Relaxed point defects in ZrYBe2Si2 (P-3m1)

Each is one defect in a periodic cell, named by the atoms that it adds and removes. Nearby atoms may have rearranged, and its site needn't be the most stable one. Unless it was free, the lattice is the bulk crystal's, which may come from another functional.

One Y vacancy (Be18Si18Y8Zr9), relaxed in r2SCAN:
53
Lattice="5.6796 -3.2791 -7.7036 0 6.5582 -7.7036 5.6796 3.2791 7.7036" pbc="T T T"
Zr 5.68 3.279 -15.396
Si 5.68 -1.087 -9.532
Si 3.787 2.187 -9.506
Si 7.572 2.187 -9.506
Si 1.898 5.462 -9.532
Si 5.68 5.464 -9.506
Si 9.461 5.462 -9.532
Be 5.68 1.095 -9.43
Be 3.788 4.371 -9.43
Be 7.571 4.371 -9.43
Zr 5.68 3.279 -7.714
Be 5.68 -1.095 -5.977
Be 1.891 5.466 -5.977
Be 9.468 5.466 -5.977
Si 5.68 1.087 -5.876
Be 3.786 2.186 -5.934
Be 7.573 2.186 -5.934
Si 3.781 4.375 -5.876
Si 7.578 4.375 -5.876
Be 5.68 5.466 -5.934
Y 3.785 0.002 -3.852
Y 7.574 0.002 -3.852
Y 1.894 3.277 -3.852
Y 5.68 3.279 -3.853
Y 9.465 3.277 -3.852
Y 3.789 6.558 -3.852
Y 7.571 6.558 -3.852
Be 1.894 1.093 -1.77
Be 5.68 1.085 -1.755
Be 9.465 1.093 -1.77
Si 3.787 2.187 -1.829
Si 7.572 2.187 -1.829
Be 3.779 4.376 -1.755
Be 7.58 4.376 -1.755
Si 5.68 5.464 -1.829
Be 5.68 7.65 -1.77
Zr 3.792 0.01 0
Zr 7.567 0.01 0
Zr 1.904 3.279 0
Zr 5.68 3.279 0
Zr 9.455 3.279 0
Zr 3.792 6.549 0
Zr 7.567 6.549 0
Si 1.892 1.093 1.803
Si 5.68 1.094 1.829
Si 9.467 1.093 1.803
Be 3.779 2.182 1.755
Be 7.58 2.182 1.755
Si 3.787 4.372 1.829
Si 7.572 4.372 1.829
Be 5.68 5.474 1.755
Si 5.68 7.652 1.803
Y 5.68 3.279 3.853

One Zr vacancy (Be18Si18Y9Zr8), relaxed in r2SCAN:
53
Lattice="5.6796 -3.2791 -7.7036 0 6.5582 -7.7036 5.6796 3.2791 7.7036" pbc="T T T"
Y 5.68 3.279 -11.647
Si 3.797 2.192 -9.564
Si 7.563 2.192 -9.564
Si 5.68 5.453 -9.564
Be 5.68 1.098 -9.496
Be 3.791 4.37 -9.496
Be 7.568 4.37 -9.496
Si 5.68 -1.074 -9.442
Si 1.909 5.456 -9.442
Si 9.45 5.456 -9.442
Zr 3.746 0.069 -7.704
Zr 1.933 3.21 -7.704
Zr 5.68 3.279 -7.703
Be 5.68 -1.101 -6.036
Be 1.886 5.469 -6.036
Be 9.473 5.469 -6.036
Si 5.68 1.089 -5.883
Be 3.783 2.184 -5.941
Be 7.576 2.184 -5.941
Si 3.783 4.374 -5.883
Si 7.577 4.374 -5.883
Be 5.68 5.469 -5.941
Y 3.775 -0.019 -3.852
Y 7.584 -0.019 -3.852
Y 1.871 3.279 -3.852
Y 5.68 3.279 -3.852
Y 9.488 3.279 -3.852
Y 3.775 6.577 -3.852
Y 7.584 6.577 -3.852
Be 5.68 1.089 -1.763
Si 3.783 2.184 -1.821
Si 7.577 2.184 -1.821
Be 3.783 4.374 -1.763
Be 7.576 4.374 -1.763
Si 5.68 5.47 -1.821
Be 1.886 1.089 -1.668
Be 9.473 1.089 -1.668
Be 5.68 7.66 -1.668
Zr 3.867 0 0
Zr 7.493 0 0
Zr 1.933 3.349 0
Zr 5.68 3.279 -0.001
Zr 3.746 6.489 0
Si 1.909 1.102 1.739
Si 9.45 1.102 1.739
Si 5.68 7.632 1.739
Be 3.791 2.189 1.793
Be 7.568 2.189 1.793
Be 5.68 5.46 1.793
Si 5.68 1.105 1.861
Si 3.797 4.366 1.861
Si 7.563 4.366 1.861
Y 5.68 3.279 3.944

One Be vacancy (Be17Si18Y9Zr9), relaxed in r2SCAN:
53
Lattice="5.6796 -3.2791 -7.7036 0 6.5582 -7.7036 5.6796 3.2791 7.7036" pbc="T T T"
Y 5.68 3.262 -11.563
Si 5.68 -1.093 -9.491
Si 3.788 2.184 -9.518
Si 7.571 2.184 -9.518
Be 3.789 4.374 -9.462
Be 7.57 4.374 -9.462
Si 1.892 5.467 -9.518
Si 5.68 5.465 -9.52
Si 9.467 5.467 -9.518
Be 5.68 1.088 -9.449
Zr 5.68 3.272 -7.689
Zr 3.78 6.562 -7.689
Zr 7.579 6.562 -7.689
Si 5.68 1.048 -5.908
Be 3.797 2.183 -5.944
Be 7.562 2.183 -5.944
Si 3.782 4.37 -5.879
Si 7.577 4.37 -5.879
Be 1.896 5.476 -5.944
Be 5.68 5.465 -5.939
Be 9.463 5.476 -5.944
Y 3.772 0.008 -3.86
Y 7.587 0.008 -3.86
Y 5.68 3.255 -3.867
Y 3.766 6.57 -3.867
Y 7.593 6.57 -3.867
Y 1.89 3.278 -3.846
Y 9.469 3.278 -3.846
Be 5.68 1.09 -1.758
Si 3.784 2.186 -1.815
Si 7.575 2.186 -1.815
Be 3.791 4.375 -1.766
Be 7.568 4.375 -1.766
Si 5.68 5.465 -1.842
Be 5.68 7.646 -1.766
Be 1.888 1.096 -1.746
Be 9.471 1.096 -1.746
Zr 1.914 3.291 0.014
Zr 5.68 3.282 0.001
Zr 9.445 3.291 0.014
Zr 3.789 6.557 0.001
Zr 7.57 6.557 0.001
Zr 5.68 9.813 0.014
Si 1.854 1.115 1.795
Si 5.68 1.098 1.825
Si 9.505 1.115 1.795
Be 3.778 2.178 1.76
Be 7.581 2.178 1.76
Si 3.79 4.374 1.827
Si 7.569 4.374 1.827
Be 5.68 5.465 1.759
Si 5.68 7.647 1.827
Y 5.68 3.282 3.857

One Si vacancy (Be18Si17Y9Zr9), relaxed in r2SCAN:
53
Lattice="5.6796 -3.2791 -7.7036 0 6.5582 -7.7036 5.6796 3.2791 7.7036" pbc="T T T"
Y 5.68 3.249 -11.565
Si 5.68 -1.093 -9.525
Be 5.68 1.087 -9.468
Si 3.8 2.205 -9.529
Si 7.56 2.205 -9.529
Si 1.917 5.467 -9.529
Si 9.443 5.467 -9.529
Be 3.814 4.388 -9.438
Be 7.545 4.388 -9.438
Zr 5.68 3.229 -7.69
Zr 1.899 3.283 -7.705
Zr 9.46 3.283 -7.705
Be 5.68 5.465 -5.994
Be 5.68 -1.093 -5.937
Si 5.68 1.083 -5.873
Be 3.787 2.185 -5.947
Be 7.572 2.185 -5.947
Si 3.79 4.374 -5.887
Si 7.569 4.374 -5.887
Be 1.892 5.466 -5.947
Be 9.467 5.466 -5.947
Y 3.76 0.015 -3.862
Y 7.599 0.015 -3.862
Y 5.68 3.27 -3.851
Y 3.778 6.563 -3.851
Y 7.581 6.563 -3.851
Y 1.89 3.277 -3.847
Y 9.469 3.277 -3.847
Be 1.888 1.096 -1.764
Be 9.471 1.096 -1.764
Si 3.797 2.165 -1.826
Si 7.563 2.165 -1.826
Be 3.781 4.369 -1.771
Be 7.578 4.369 -1.771
Si 5.68 5.465 -1.825
Be 5.68 7.657 -1.771
Be 5.68 1.061 -1.734
Zr 3.743 0.025 0.014
Zr 7.616 0.025 0.014
Zr 1.897 3.282 -0.001
Zr 5.68 3.272 -0.001
Zr 9.462 3.282 -0.001
Zr 5.68 9.832 -0.001
Be 5.68 5.465 1.74
Si 1.885 1.098 1.831
Si 5.68 1.089 1.817
Si 9.474 1.098 1.831
Be 3.785 2.186 1.757
Be 7.574 2.186 1.757
Si 3.789 4.374 1.817
Si 7.57 4.374 1.817
Si 5.68 7.648 1.817
Y 5.68 3.283 3.856
